Relaxed point defects in Ir3B2 (Fdd2)

Each is one defect in a periodic cell, named by the atoms that it adds and removes. Nearby atoms may have rearranged, and its site needn't be the most stable one. Unless it was free, the lattice is the bulk crystal's, which may come from another functional.

Sn in place of one Ir atom (B32Ir47Sn), relaxed in r2SCAN:
80
Lattice="-10.112 0 0 5.056 6.0423 -7.7756 -5.056 -6.0423 -7.7756" pbc="T T T"
Ir -5.039 0.011 -13.608
B -6.701 -0.989 -12.66
Ir -7.552 0.957 -12.686
Ir -2.544 -0.98 -12.647
B -3.403 0.971 -12.643
B -9.216 -2.085 -11.651
Ir -5.089 -2.027 -11.692
Ir -5.041 2.024 -11.68
Ir -10.048 -0.12 -11.59
Ir -12.625 -3.021 -10.71
Ir -7.61 -1.003 -10.73
B -1.658 -0.968 -10.681
B -8.46 0.973 -10.704
Ir -2.495 0.993 -10.712
B -1.62 2.921 -10.723
Ir 2.505 3.004 -10.718
Ir -4.98 -4.017 -9.782
B -10.96 -4.006 -9.743
Ir -10.173 -2.064 -9.709
B -4.171 -2.056 -9.734
Ir -5.051 -0.002 -9.729
Ir 0.047 2.024 -9.733
B -5.934 2.076 -9.715
Ir -5.11 4.027 -9.723
B 0.88 3.978 -9.724
Ir -12.554 -5.07 -8.826
B -8.425 -5.073 -8.794
Ir -7.586 -3.002 -8.783
B -6.689 -0.976 -8.776
Ir -2.573 -1.016 -8.77
Ir -7.506 0.983 -8.78
Ir -2.499 2.984 -8.774
Ir 2.487 5.037 -8.786
B -1.616 5.076 -8.77
B -3.402 0.934 -8.748
B -5.966 -4.032 -7.933
Ir -10.054 -4.059 -7.793
B -9.24 -2.09 -7.772
Ir -5.111 -2.105 -7.79
Ir -10.09 -0.011 -7.785
Ir -4.978 2.026 -7.803
B -0.811 2.045 -7.769
B -4.171 3.991 -7.786
Ir -0.028 4.031 -7.777
Ir -5.037 -5.989 -7.745
B -13.408 -5.087 -6.906
Ir -2.563 -3.031 -6.856
Ir -7.622 -1.007 -6.854
Ir -2.559 5.022 -6.86
Ir -7.535 -5.063 -6.844
B -1.636 -0.977 -6.826
B -8.432 0.964 -6.84
Ir -2.438 0.992 -6.841
Ir -7.568 3.023 -6.807
B 3.403 5.057 -6.833
B -11.016 -4.007 -5.851
Ir -10.179 -2.058 -5.858
B -4.144 -1.99 -5.904
Ir -5.039 -0.004 -5.854
Ir 0.097 2.027 -5.858
Ir -5.1 4.014 -5.863
B -5.907 2.056 -5.849
B 0.901 4.007 -5.835
Sn -5.204 -4.21 -5.538
B -6.71 -0.972 -4.937
Ir -2.565 -1.009 -4.906
Ir -7.512 0.988 -4.9
B -3.37 0.962 -4.893
Ir -2.51 3.017 -4.876
Ir -7.63 -3.033 -4.841
B -9.306 -2.036 -3.907
Ir -5.099 -2.002 -3.945
Ir -10.102 -0.006 -3.903
Ir -4.979 2.006 -3.922
B -0.854 2.057 -3.921
Ir -7.619 -1.026 -2.982
B -8.442 0.985 -2.964
Ir -2.445 0.986 -2.965
B -1.647 -0.988 -2.941
Ir -5.016 -0.005 -1.961

Sn in place of one B atom (B31Ir48Sn), relaxed in r2SCAN:
80
Lattice="-10.112 0 0 5.056 6.0423 -7.7756 -5.056 -6.0423 -7.7756" pbc="T T T"
Ir -5.079 -0.009 -13.608
Ir -0.247 1.487 -13.606
Ir -7.571 1.048 -12.769
B -6.734 -0.957 -12.685
Ir -2.564 -0.986 -12.674
B -3.435 0.95 -12.63
Ir -5.114 -2.006 -11.671
Ir -5.03 2.004 -11.693
B -9.237 -2.058 -11.635
Ir -10.08 -0.059 -11.559
B -0.875 2.057 -11.538
Ir -7.625 -0.954 -10.757
B -8.403 1.024 -10.753
Ir -2.523 -3 -10.704
B -1.67 -0.975 -10.709
Ir -2.483 1.006 -10.741
Ir 2.483 3.114 -10.745
B -5.945 2.042 -9.759
Ir -5.127 3.975 -9.772
B -10.966 -3.991 -9.684
Ir -4.99 -4.019 -9.732
B -4.192 -2.053 -9.709
Ir -10.184 -2.044 -9.691
Ir -5.066 0.002 -9.714
Ir 0.099 1.975 -9.651
B 0.934 3.948 -9.572
Ir -12.609 -5.046 -8.81
B -8.426 -5.039 -8.818
Ir -7.573 -2.977 -8.767
B -6.717 -0.954 -8.78
Ir -2.6 -0.963 -8.818
Ir -7.512 1.03 -8.803
B -3.404 1.003 -8.795
Ir -2.513 3.04 -8.792
B -1.685 5.076 -8.774
Ir 2.498 5.081 -8.773
Ir -5.027 5.934 -7.887
Ir -9.969 -3.992 -7.752
B -5.968 -4.029 -7.837
Ir -5.161 -2.068 -7.812
B -9.21 -2.009 -7.792
Ir -10.086 0.003 -7.755
Ir -5.003 2.011 -7.796
B -4.178 3.95 -7.799
B -0.887 2.079 -7.736
Ir -0.067 4.028 -7.742
Ir -12.373 -3.032 -7.086
B -13.578 -5.025 -6.896
B -1.628 -0.924 -6.884
Ir -2.492 1.034 -6.866
Ir -2.599 5.061 -6.856
Ir -7.64 -5.036 -6.84
Ir -7.611 -0.959 -6.843
B -8.431 1.008 -6.83
Ir 2.532 3.044 -6.815
B 3.405 5.103 -6.836
B -10.933 -3.967 -5.847
Ir -10.076 -2.007 -5.832
Ir -5.074 0.032 -5.762
Ir 0.073 2.031 -5.832
B -5.901 2.051 -5.826
Ir -5.116 4.009 -5.849
B 0.886 3.993 -5.813
Sn -4.036 -2.5 -5.437
Ir -7.555 -3.027 -4.896
B -6.753 -0.98 -4.883
Ir -2.32 -0.81 -4.9
Ir -7.512 1.017 -4.901
B -3.383 1.004 -4.898
Ir -2.531 3.051 -4.872
B -9.246 -2.091 -3.89
Ir -10.065 0.03 -3.883
Ir -4.981 2.035 -3.875
B -0.855 2.083 -3.887
Ir -5.398 -1.949 -3.482
Ir -7.741 -0.975 -2.952
B -8.431 1.032 -2.96
Ir -2.468 1.047 -2.952
B -1.604 -0.908 -2.894
Ir -5.075 0.071 -1.841
